Relaxed structures: amorphous Sc0.8Ti0.2O1.6 on 4H-SiC

The learned potential PET-MAD made the insulator by melting and quenching. DFT then relaxed each cell, the stacks only partly.

A periodic stack with two interfaces, and hydrogen caps where the channel is cut (C120H24O76Sc32Si120Ti8), relaxed in r2SCAN:
380
Lattice="9.2284 5.328 0 -9.2284 5.328 0 0 0 46.3067" pbc="T T T"
Si -3.075 5.352 0.015
Si -1.524 7.997 0.032
Si 1.553 7.976 0.004
Si -1.526 2.661 0.063
Si 0.007 5.346 0.054
Si 9.21 5.328 0.059
C -3.075 1.776 0.621
C 1.545 4.431 0.595
C 4.609 4.433 0.584
C 7.667 4.438 0.631
C -4.618 4.452 0.592
C -1.54 4.45 0.636
C -6.137 7.11 0.58
C -3.069 7.114 0.641
C 0.012 7.12 0.642
C 3.098 7.091 0.595
C 1.538 9.753 0.632
C 0.002 1.782 0.666
Si 0.002 1.779 2.526
Si -4.617 4.442 2.5
Si -1.539 4.441 2.524
Si 1.542 4.435 2.499
Si 4.611 4.437 2.497
Si 7.683 4.439 2.518
Si -6.147 7.105 2.493
Si -3.078 7.106 2.521
Si 0.004 7.11 2.526
Si 3.082 7.099 2.497
Si 6.15 7.101 2.512
Si 1.54 9.762 2.515
C -1.538 0.888 3.142
C 1.538 0.888 3.142
C -6.152 3.552 3.142
C -3.076 3.552 3.142
C 0 3.552 3.142
C 3.076 3.552 3.142
C 6.152 3.552 3.142
C -4.614 6.216 3.142
C -1.538 6.216 3.142
C 1.538 6.216 3.142
C 4.614 6.216 3.142
C 0 8.88 3.142
Si -1.538 0.888 5.036
Si 1.538 0.888 5.036
Si -6.152 3.552 5.036
Si -3.076 3.552 5.036
Si 0 3.552 5.036
Si 3.076 3.552 5.036
Si 6.152 3.552 5.036
Si -4.614 6.216 5.036
Si -1.538 6.216 5.036
Si 1.538 6.216 5.036
Si 4.614 6.216 5.036
Si 0 8.88 5.036
C -3.076 1.776 5.666
C 0 1.776 5.666
C 3.076 1.776 5.666
C -7.69 4.44 5.666
C -4.614 4.44 5.666
C -1.538 4.44 5.666
C 1.538 4.44 5.666
C 4.614 4.44 5.666
C 7.69 4.44 5.666
C -3.076 7.104 5.666
C 0 7.104 5.666
C 3.076 7.104 5.666
Si -3.076 1.776 7.554
Si 0 1.776 7.554
Si 3.076 1.776 7.554
Si -7.69 4.44 7.554
Si -4.614 4.44 7.554
Si -1.538 4.44 7.554
Si 1.538 4.44 7.554
Si 4.614 4.44 7.554
Si 7.69 4.44 7.554
Si -3.076 7.104 7.554
Si 0 7.104 7.554
Si 3.076 7.104 7.554
C 0 0 8.178
C -4.614 2.664 8.178
C -1.538 2.664 8.178
C 1.538 2.664 8.178
C 4.614 2.664 8.178
C -6.152 5.328 8.178
C -3.076 5.328 8.178
C 0 5.328 8.178
C 3.076 5.328 8.178
C 6.152 5.328 8.178
C -1.538 7.992 8.178
C 1.538 7.992 8.178
Si 0 0 10.071
Si -4.614 2.664 10.071
Si -1.538 2.664 10.071
Si 1.538 2.664 10.071
Si 4.614 2.664 10.071
Si -6.152 5.328 10.071
Si -3.076 5.328 10.071
Si 0 5.328 10.071
Si 3.076 5.328 10.071
Si 6.152 5.328 10.071
Si -1.538 7.992 10.071
Si 1.538 7.992 10.071
C -3.076 1.776 10.702
C 0 1.776 10.702
C 3.076 1.776 10.702
C -7.69 4.44 10.702
C -4.614 4.44 10.702
C -1.538 4.44 10.702
C 1.538 4.44 10.702
C 4.614 4.44 10.702
C 7.69 4.44 10.702
C -3.076 7.104 10.702
C 0 7.104 10.702
C 3.076 7.104 10.702
H -3.076 1.776 11.772
H 0 1.776 11.772
H 3.076 1.776 11.772
H -7.69 4.44 11.772
H -4.614 4.44 11.772
H -1.538 4.44 11.772
H 1.538 4.44 11.772
H 4.614 4.44 11.772
H 7.69 4.44 11.772
H -3.076 7.104 11.772
H 0 7.104 11.772
H 3.076 7.104 11.772
H -3.076 1.776 15.632
H 0 1.776 15.632
H 3.076 1.776 15.632
H -7.69 4.44 15.632
H -4.614 4.44 15.632
H -1.538 4.44 15.632
H 1.538 4.44 15.632
H 4.614 4.44 15.632
H 7.69 4.44 15.632
H -3.076 7.104 15.632
H 0 7.104 15.632
H 3.076 7.104 15.632
C -3.076 1.776 16.702
C 0 1.776 16.702
C 3.076 1.776 16.702
C -7.69 4.44 16.702
C -4.614 4.44 16.702
C -1.538 4.44 16.702
C 1.538 4.44 16.702
C 4.614 4.44 16.702
C 7.69 4.44 16.702
C -3.076 7.104 16.702
C 0 7.104 16.702
C 3.076 7.104 16.702
Si 0 0 17.333
Si -4.614 2.664 17.333
Si -1.538 2.664 17.333
Si 1.538 2.664 17.333
Si 4.614 2.664 17.333
Si -6.152 5.328 17.333
Si -3.076 5.328 17.333
Si 0 5.328 17.333
Si 3.076 5.328 17.333
Si 6.152 5.328 17.333
Si -1.538 7.992 17.333
Si 1.538 7.992 17.333
C 0 0 19.227
C -4.614 2.664 19.227
C -1.538 2.664 19.227
C 1.538 2.664 19.227
C 4.614 2.664 19.227
C -6.152 5.328 19.227
C -3.076 5.328 19.227
C 0 5.328 19.227
C 3.076 5.328 19.227
C 6.152 5.328 19.227
C -1.538 7.992 19.227
C 1.538 7.992 19.227
Si -3.076 1.776 19.85
Si 0 1.776 19.85
Si 3.076 1.776 19.85
Si -7.69 4.44 19.85
Si -4.614 4.44 19.85
Si -1.538 4.44 19.85
Si 1.538 4.44 19.85
Si 4.614 4.44 19.85
Si 7.69 4.44 19.85
Si -3.076 7.104 19.85
Si 0 7.104 19.85
Si 3.076 7.104 19.85
C -3.076 1.776 21.738
C 0 1.776 21.738
C 3.076 1.776 21.738
C -7.69 4.44 21.738
C -4.614 4.44 21.738
C -1.538 4.44 21.738
C 1.538 4.44 21.738
C 4.614 4.44 21.738
C 7.69 4.44 21.738
C -3.076 7.104 21.738
C 0 7.104 21.738
C 3.076 7.104 21.738
Si -1.538 0.888 22.368
Si 1.538 0.888 22.368
Si -6.152 3.552 22.368
Si -3.076 3.552 22.368
Si 0 3.552 22.368
Si 3.076 3.552 22.368
Si 6.152 3.552 22.368
Si -4.614 6.216 22.368
Si -1.538 6.216 22.368
Si 1.538 6.216 22.368
Si 4.614 6.216 22.368
Si 0 8.88 22.368
C -1.538 0.888 24.262
C 1.538 0.888 24.262
C -6.152 3.552 24.262
C -3.076 3.552 24.262
C 0 3.552 24.262
C 3.076 3.552 24.262
C 6.152 3.552 24.262
C -4.614 6.216 24.262
C -1.538 6.216 24.262
C 1.538 6.216 24.262
C 4.614 6.216 24.262
C 0 8.88 24.262
Si -3.079 1.778 24.879
Si 0 1.77 24.886
Si -4.612 4.445 24.896
Si -1.54 4.44 24.914
Si 1.541 4.444 24.897
Si 4.611 4.439 24.877
Si -6.157 7.1 24.892
Si -3.074 7.101 24.892
Si -0.001 7.101 24.907
Si 3.077 7.104 24.902
Si -1.535 9.766 24.89
Si 1.537 9.759 24.892
C 6.139 7.105 26.745
C 0 1.76 26.77
C 3.058 1.768 26.802
C -1.539 4.432 26.838
C 1.55 4.449 26.798
C 4.607 4.432 26.758
C -4.61 4.46 26.779
C -3.073 7.104 26.776
C -0.006 7.097 26.807
C 3.083 7.107 26.795
C 1.531 9.741 26.785
C -1.535 9.766 26.775
Si 6.142 5.33 27.33
Si -1.556 2.621 27.387
Si -4.604 2.687 27.419
Si 1.511 2.672 27.383
Si -6.168 5.293 27.393
Si -3.08 5.344 27.45
Si 0.01 5.33 27.44
Si 3.105 5.339 27.412
Si -4.611 7.99 27.358
Si -1.544 7.995 27.437
Si 1.538 7.967 27.431
Si 0.004 10.635 27.401
O -1.49 2.476 29.021
O -4.546 2.811 29.019
O 6.099 5.345 28.957
O -4.651 7.961 29.013
O 1.457 2.684 29.061
O -6.261 5.277 29.051
O 0.127 5.265 29.094
O -3.115 5.443 29.11
O 3.183 5.39 29.079
O 1.515 7.925 29.085
O -1.618 7.987 29.062
O 0.01 10.579 29.061
Sc 3.033 1.755 30.019
Sc -0.123 3.467 30.174
Sc -3.039 7.365 30.24
Sc 7.66 5.898 30.268
Sc -4.227 4.21 30.395
Ti 4.723 5.39 30.448
Sc 1.63 6.162 30.378
Sc 1.332 9.541 30.395
O 5.809 6.737 31.034
O 5.766 4.048 31.13
O -4.722 6.107 31.191
O -5.966 3.598 31.292
O -7.368 6.074 31.424
O -0.818 2.044 31.48
O 0.897 4.535 31.528
O 3.285 5.675 31.631
O -0.421 9.987 31.743
O 1.142 7.713 31.761
O 3.589 2.906 31.925
O -2.242 7.207 32.132
O -3.019 4.127 32.22
Ti -5.927 6.465 32.706
Sc 0.272 1.094 32.848
Sc -3.043 2.175 32.785
Sc 2.287 4.135 32.834
Sc -0.592 8.184 32.854
Ti 2.759 8.304 32.871
Sc 5.544 3.442 33.114
O 5.779 5.515 33.546
Sc -2.595 5.603 33.496
O 1.913 2.154 33.601
O -6.429 4.736 33.597
O 4.216 7.604 33.726
O -4.345 6.689 33.918
O -0.627 6.159 33.98
O -1.438 1.97 34.067
O 1.237 8.127 34.35
O -1.998 8.744 34.256
O 2.189 5.499 34.426
O -9.197 5.312 34.612
O 4.281 3.881 34.849
Sc 7.28 5.31 34.841
Sc 4.245 5.912 34.965
Ti 0.787 6.477 34.999
Sc -7.524 4.701 35.308
O -2.494 4.632 35.471
Sc -5.063 7.378 35.693
Sc -1.781 2.889 35.807
O 6.09 6.536 36.054
O -6.62 6.273 36.156
O 0.645 6.577 36.857
O 3.485 6.694 36.903
O 1.953 9.139 37.154
O -4.216 6.631 37.318
Sc -2.903 5.098 37.637
Ti 2.026 7.439 37.702
Sc 5.247 7.465 37.747
O -2.078 3.038 37.765
O -4.553 4.012 37.853
Sc -5.969 5.45 37.882
O -7.073 5.951 39.327
O -2.118 5.092 39.485
O 2.268 7.387 39.568
O 5.374 7.15 39.662
O -1.195 0.955 39.881
Sc -1.929 2.787 39.935
O 0.301 3.882 40.037
O -0.106 9.189 40.374
Sc 0.704 0.527 40.529
Sc -0.833 5.507 40.883
Sc 3.976 6.406 40.896
Ti 1.345 8.3 41.05
Sc 7.339 4.74 41.16
Ti 1.47 3.645 41.38
O 3.059 4.662 41.666
O 1.501 1.926 41.824
O 0.425 6.955 41.763
O -2.027 3.141 42.018
O 5.58 5.815 42.029
O -7.401 4.471 42.106
O 2.935 7.41 42.213
O -3.084 8.612 42.349
O 8.403 5.731 42.391
O -2.055 6.029 42.402
O 0.361 4.54 42.497
Sc -2.273 1.458 43.282
Sc 4.686 4.46 43.362
Sc 1.484 6.086 43.436
Sc 1.238 0.812 43.581
Sc -1.487 4.425 43.586
Ti -2.783 7.266 43.576
Sc 3.116 8.85 43.609
O 1.496 2.484 44.643
O -4.583 2.75 44.619
O -6.329 5.275 44.634
O 3.072 5.263 44.571
O 6.045 5.394 44.634
O 1.657 7.856 44.642
O -4.395 8.016 44.589
O -1.569 2.721 44.72
O 0 5.433 44.727
O -2.987 5.476 44.672
O -1.547 7.936 44.681
O 9.164 5.359 44.769
Si 1.525 2.641 46.252
Si -4.59 2.672 46.26
Si -6.176 5.333 46.294
Si 3.077 5.313 46.253
Si 6.143 5.335 46.287
Si -4.587 7.985 46.27

A periodic stack with two interfaces, and hydrogen caps where the channel is cut (C120H24O76Sc32Si120Ti8), relaxed in r2SCAN:
380
Lattice="9.2284 5.328 0 -9.2284 5.328 0 0 0 46.3366" pbc="T T T"
Si -4.609 2.686 -0.004
Si -6.136 5.361 0.035
Si 1.549 7.999 0.008
C -3.077 1.793 0.615
C 0 1.807 0.588
C 3.077 1.805 0.625
C -7.671 4.452 0.614
C -4.606 4.457 0.642
C -1.53 4.467 0.58
C 1.528 4.473 0.624
C 4.626 4.467 0.581
C -3.087 7.116 0.604
C -0.001 7.135 0.611
C 3.088 7.112 0.615
C -1.517 9.779 0.632
Si -3.077 1.776 2.508
Si -0.001 1.783 2.497
Si 3.077 1.78 2.515
Si -7.689 4.439 2.511
Si -4.611 4.442 2.52
Si -1.535 4.444 2.498
Si 1.533 4.447 2.508
Si 4.617 4.445 2.498
Si -3.08 7.104 2.505
Si 0 7.11 2.506
Si 3.08 7.102 2.51
Si -1.533 9.767 2.51
C -1.538 0.888 3.142
C 1.538 0.888 3.142
C -6.152 3.552 3.142
C -3.076 3.552 3.142
C 0 3.552 3.142
C 3.076 3.552 3.142
C 6.152 3.552 3.142
C -4.614 6.216 3.142
C -1.538 6.216 3.142
C 1.538 6.216 3.142
C 4.614 6.216 3.142
C 0 8.88 3.142
Si -1.538 0.888 5.036
Si 1.538 0.888 5.036
Si -6.152 3.552 5.036
Si -3.076 3.552 5.036
Si 0 3.552 5.036
Si 3.076 3.552 5.036
Si 6.152 3.552 5.036
Si -4.614 6.216 5.036
Si -1.538 6.216 5.036
Si 1.538 6.216 5.036
Si 4.614 6.216 5.036
Si 0 8.88 5.036
C -3.076 1.776 5.666
C 0 1.776 5.666
C 3.076 1.776 5.666
C -7.69 4.44 5.666
C -4.614 4.44 5.666
C -1.538 4.44 5.666
C 1.538 4.44 5.666
C 4.614 4.44 5.666
C 7.69 4.44 5.666
C -3.076 7.104 5.666
C 0 7.104 5.666
C 3.076 7.104 5.666
Si -3.076 1.776 7.554
Si 0 1.776 7.554
Si 3.076 1.776 7.554
Si -7.69 4.44 7.554
Si -4.614 4.44 7.554
Si -1.538 4.44 7.554
Si 1.538 4.44 7.554
Si 4.614 4.44 7.554
Si 7.69 4.44 7.554
Si -3.076 7.104 7.554
Si 0 7.104 7.554
Si 3.076 7.104 7.554
C 0 0 8.178
C -4.614 2.664 8.178
C -1.538 2.664 8.178
C 1.538 2.664 8.178
C 4.614 2.664 8.178
C -6.152 5.328 8.178
C -3.076 5.328 8.178
C 0 5.328 8.178
C 3.076 5.328 8.178
C 6.152 5.328 8.178
C -1.538 7.992 8.178
C 1.538 7.992 8.178
Si 0 0 10.071
Si -4.614 2.664 10.071
Si -1.538 2.664 10.071
Si 1.538 2.664 10.071
Si 4.614 2.664 10.071
Si -6.152 5.328 10.071
Si -3.076 5.328 10.071
Si 0 5.328 10.071
Si 3.076 5.328 10.071
Si 6.152 5.328 10.071
Si -1.538 7.992 10.071
Si 1.538 7.992 10.071
C -3.076 1.776 10.702
C 0 1.776 10.702
C 3.076 1.776 10.702
C -7.69 4.44 10.702
C -4.614 4.44 10.702
C -1.538 4.44 10.702
C 1.538 4.44 10.702
C 4.614 4.44 10.702
C 7.69 4.44 10.702
C -3.076 7.104 10.702
C 0 7.104 10.702
C 3.076 7.104 10.702
H -3.076 1.776 11.772
H 0 1.776 11.772
H 3.076 1.776 11.772
H -7.69 4.44 11.772
H -4.614 4.44 11.772
H -1.538 4.44 11.772
H 1.538 4.44 11.772
H 4.614 4.44 11.772
H 7.69 4.44 11.772
H -3.076 7.104 11.772
H 0 7.104 11.772
H 3.076 7.104 11.772
H -3.076 1.776 15.632
H 0 1.776 15.632
H 3.076 1.776 15.632
H -7.69 4.44 15.632
H -4.614 4.44 15.632
H -1.538 4.44 15.632
H 1.538 4.44 15.632
H 4.614 4.44 15.632
H 7.69 4.44 15.632
H -3.076 7.104 15.632
H 0 7.104 15.632
H 3.076 7.104 15.632
C -3.076 1.776 16.702
C 0 1.776 16.702
C 3.076 1.776 16.702
C -7.69 4.44 16.702
C -4.614 4.44 16.702
C -1.538 4.44 16.702
C 1.538 4.44 16.702
C 4.614 4.44 16.702
C 7.69 4.44 16.702
C -3.076 7.104 16.702
C 0 7.104 16.702
C 3.076 7.104 16.702
Si 0 0 17.333
Si -4.614 2.664 17.333
Si -1.538 2.664 17.333
Si 1.538 2.664 17.333
Si 4.614 2.664 17.333
Si -6.152 5.328 17.333
Si -3.076 5.328 17.333
Si 0 5.328 17.333
Si 3.076 5.328 17.333
Si 6.152 5.328 17.333
Si -1.538 7.992 17.333
Si 1.538 7.992 17.333
C 0 0 19.227
C -4.614 2.664 19.227
C -1.538 2.664 19.227
C 1.538 2.664 19.227
C 4.614 2.664 19.227
C -6.152 5.328 19.227
C -3.076 5.328 19.227
C 0 5.328 19.227
C 3.076 5.328 19.227
C 6.152 5.328 19.227
C -1.538 7.992 19.227
C 1.538 7.992 19.227
Si -3.076 1.776 19.85
Si 0 1.776 19.85
Si 3.076 1.776 19.85
Si -7.69 4.44 19.85
Si -4.614 4.44 19.85
Si -1.538 4.44 19.85
Si 1.538 4.44 19.85
Si 4.614 4.44 19.85
Si 7.69 4.44 19.85
Si -3.076 7.104 19.85
Si 0 7.104 19.85
Si 3.076 7.104 19.85
C -3.076 1.776 21.738
C 0 1.776 21.738
C 3.076 1.776 21.738
C -7.69 4.44 21.738
C -4.614 4.44 21.738
C -1.538 4.44 21.738
C 1.538 4.44 21.738
C 4.614 4.44 21.738
C 7.69 4.44 21.738
C -3.076 7.104 21.738
C 0 7.104 21.738
C 3.076 7.104 21.738
Si -1.538 0.888 22.369
Si 1.538 0.888 22.369
Si -6.152 3.552 22.369
Si -3.076 3.552 22.369
Si 0 3.552 22.369
Si 3.076 3.552 22.369
Si 6.152 3.552 22.369
Si -4.614 6.216 22.369
Si -1.538 6.216 22.369
Si 1.538 6.216 22.369
Si 4.614 6.216 22.369
Si 0 8.88 22.369
C -1.538 0.888 24.262
C 1.538 0.888 24.262
C -6.152 3.552 24.262
C -3.076 3.552 24.262
C 0 3.552 24.262
C 3.076 3.552 24.262
C 6.152 3.552 24.262
C -4.614 6.216 24.262
C -1.538 6.216 24.262
C 1.538 6.216 24.262
C 4.614 6.216 24.262
C 0 8.88 24.262
Si 0 1.769 24.884
Si -7.691 4.444 24.889
Si -4.612 4.436 24.911
Si -1.54 4.436 24.902
Si 1.535 4.441 24.886
Si 4.611 4.429 24.887
Si -6.155 7.099 24.894
Si -3.074 7.096 24.909
Si -0.001 7.099 24.901
Si 3.078 7.102 24.893
Si 6.154 7.096 24.906
Si -1.543 9.754 24.909
C -0.001 1.745 26.76
C -4.614 4.413 26.826
C -1.543 4.413 26.798
C 1.528 4.43 26.771
C 4.593 4.395 26.769
C -6.162 7.081 26.783
C -3.075 7.066 26.813
C 0.005 7.079 26.803
C 3.077 7.089 26.789
C 6.159 7.064 26.818
C -1.557 9.715 26.822
C 1.529 9.769 26.772
Si -1.511 2.626 27.408
Si 1.525 2.65 27.372
Si -6.162 5.313 27.424
Si -0.004 5.3 27.42
Si 3.068 5.297 27.375
Si 6.113 5.262 27.413
Si -4.624 7.941 27.416
Si 1.533 8.003 27.382
Si 4.624 7.955 27.43
Si -0.023 10.631 27.397
Si -3.073 5.293 27.465
Si -1.535 7.923 27.473
O 1.429 2.76 28.994
O 3.121 5.33 29.026
O 1.608 8.123 29.013
O -0.087 10.588 29.038
O -1.425 2.614 29.054
O 5.999 5.113 29.056
O -6.17 5.337 29.072
O -3.05 5.267 29.137
O -0.074 5.253 29.083
O -1.479 7.706 29.131
O -4.646 7.876 29.055
O 4.649 7.882 29.099
Sc 3.009 7.097 30.072
Ti 0.287 3.41 30.291
Sc 4.394 4.189 30.304
Sc -7.764 4.658 30.319
Ti -1.329 6.229 30.315
Sc -2.916 3.186 30.371
Sc 7.502 5.221 30.406
Sc -4.738 6.101 30.473
O -1.34 4.325 31.111
O 0.409 1.882 31.351
O -4.249 4.213 31.415
O 1.544 4.154 31.379
O -2.46 1.454 31.513
O -2.843 6.611 31.547
O 2.118 8.37 31.465
O 4.07 2.601 31.565
O 3.7 5.892 31.641
O -0.24 9.853 31.584
O 6.03 4.232 31.654
O -6.483 5.635 31.708
O -0.145 6.599 31.679
Sc 2.231 2.268 32.366
Sc -5.71 3.841 32.619
Ti -3.465 7.951 32.787
Sc 0.194 8.295 32.824
Sc 1.844 5.534 32.901
Sc 5.381 5.949 32.899
Sc -0.604 1.158 33.01
Sc -1.45 4.965 33.161
O -1.08 3.04 33.631
O -1.786 7.955 33.637
O 2.494 3.845 33.816
O 1.995 7.488 33.92
O 4.657 7.647 33.885
O -4.614 6.968 33.995
O 1.184 1.575 34.124
O 0.253 5.25 34.119
O -0.062 9.881 34.146
O 7.003 6.092 34.183
O 5.287 4.141 34.286
O -6.129 4.62 34.542
O -2.775 4.751 34.665
Sc 0.574 3.434 35.029
Sc 7.298 4.27 34.981
Sc -2.711 2.641 35.155
Sc 3.772 3.095 35.181
Ti 3.127 8.22 35.327
Sc -7.952 5.246 35.359
Sc -4.416 5.412 35.455
O -0.861 2.647 36.216
O -4.563 3.413 36.286
O 2.13 3.358 36.489
O 1.785 8.738 36.464
O -5.184 6.849 36.661
O 6.151 6.593 36.817
O -1.004 9.773 36.751
O 1.073 0.623 37.295
Sc -1.182 1.161 37.455
Sc 2.475 1.942 37.812
Sc 0.53 9.399 38.075
Sc 5.414 7.515 38.459
O -1.914 2.147 39.069
O -4.979 3.532 39.223
O -0.687 10.251 39.568
O 1.244 8.433 39.713
O 2.117 1.486 39.802
O 5.217 6.152 40.154
Sc 7.481 6.263 40.611
Sc 3 8.783 40.583
Sc -0.035 8.982 41.255
Ti 1.648 1.212 41.472
O -0.12 1.533 41.83
O -7.46 4.66 41.885
Ti 4.67 6.226 41.865
O 3.136 7.306 42.135
O 7.578 4.672 42.185
O 0.007 7.252 42.305
O -3.01 1.825 42.409
O 1.774 4.54 42.429
O 3.005 1.972 42.469
O -4.636 4.39 42.517
O -1.854 4.464 42.489
O 4.532 4.57 42.543
O -3.104 7.202 42.528
Sc -1.498 6.299 43.333
Ti -3.034 3.582 43.352
Sc 6.228 3.682 43.412
Sc -4.649 6.31 43.364
Sc 1.478 6.288 43.357
Ti 2.819 3.667 43.498
Sc -1.234 0.94 43.58
Sc -6.196 3.684 43.646
O -3.101 5.308 44.648
O 0.006 5.552 44.648
O 0.052 0.067 44.706
O -1.703 2.679 44.658
O 4.575 2.729 44.651
O -4.629 2.821 44.685
O 1.668 2.836 44.701
O 2.947 5.295 44.671
O 6.377 5.33 44.687
O -6.042 5.36 44.721
O 1.672 7.944 44.691
O -1.669 7.97 44.684
Si 0.025 0.014 46.326
Si -1.555 2.691 46.316
Si 1.545 2.706 46.324
Si 4.608 2.69 46.327
Si -3.084 5.338 46.332
Si 3.066 5.343 46.324
Si 6.196 5.349 46.321
Si 0.008 5.375 46.293
Si -1.545 8.015 46.318
